Tetragonal RbKTiCl6 from first principles

RbKTiCl6 was built from K2ZrCl6 (I4/m; itself a constructed crystal) by replacing 50% of the K by Rb in an ordered pattern, then replacing Zr by Ti.

How was it computed?
The geometry is from r2SCAN (our DFT code, 500 eV cutoff) under symmetry constraints. Single-point runs followed with the hybrid RS-DDH+SOC (our DFT code). Values from the hybrid HSE06 (our DFT code) and PBEsol (our DFT code) follow a separate relaxation.

Computing times, on virtual CPUs of a shared AMD EPYC server
Method | k-points | One run
r2SCAN (our DFT code) | 5×5×5 | 65 s on 1 CPU
PBEsol (our DFT code) | 5×5×5 | 29 s on 1 CPU
LAK (VASP) | 5×5×5 | not given
HSE06 (our DFT code) | 3×3×3 | 61 s on 1 CPU
RS-DDH+SOC (our DFT code) | 3×3×3 | 4.3 min on 2 CPUs
One run is the wall time to compute the 9-atom cell from scratch, at fixed geometry with those k-points, plus any analysis of its bands, orbitals and charges, which differs between methods. One run of RS-DDH+SOC (our DFT code) leaves out the run for its permittivity. Semilocal runs correct the energies, forces and stresses of HSE06 (our DFT code) for a coarse k-mesh, and a single run's time leaves them out.

The relaxed crystal lies within 0.1 Å of the higher symmetry F-43m. In a test of crystals so near a higher symmetry, about one in twenty had stopped over 1 meV per atom short of its minimum. RS-DDH is a range-separated dielectric-dependent hybrid on PBE, with a quarter of exact exchange within the Thomas-Fermi range and a share 1/ε∞ beyond it. By the cell's electronic permittivity in r2SCAN, 1/ε∞ is 31.7%.

What does the calculation predict?
Band gap (eV): r2SCAN gives 2.42, HSE06 gives 3.57, PBEsol gives 2.09, RS-DDH+SOC gives 4.69
Formation energy (eV/atom): r2SCAN gives −2.103, HSE06 gives −1.955, PBEsol gives −1.878
Volume per atom (Å³): r2SCAN gives 27.09, HSE06 gives 28.40, PBEsol gives 26.31
Bulk modulus (GPa): r2SCAN gives 16, PBEsol gives 14
Mean electronic permittivity: PBEsol gives 3.47
Shear modulus (GPa): r2SCAN gives 8, PBEsol gives 7

In r2SCAN the gap is nearly direct; the valence edge is mainly Cl p; the conduction edge is mainly Ti d. The machine-learned potential PET-OMAD-S+D3(BJ) disagrees on the volume per atom, giving 24.27 Å³.

What is known of its stability?
At 0 K, PBEsol finds a vibration that is very soft or unstable.

Where are the atoms?
The crystal is tetragonal (I-4). Its primitive cell in POSCAR format:
RbKTiCl6
1.0
-3.5061 3.5061 4.959
3.5061 -3.5061 4.959
3.5061 3.5061 -4.959
Cl Rb K Ti
6 1 1 1
Direct
0.2368 0.2368 0
0.7632 0.7632 0
0.2387 0.2343 0.4737
0.7606 0.765 0.5263
0.235 0.7613 0.9956
0.7657 0.2394 0.0044
0.75 0.25 0.5
0.25 0.75 0.5
0 0 0

Ti has 6 Cl at 2.35 Å.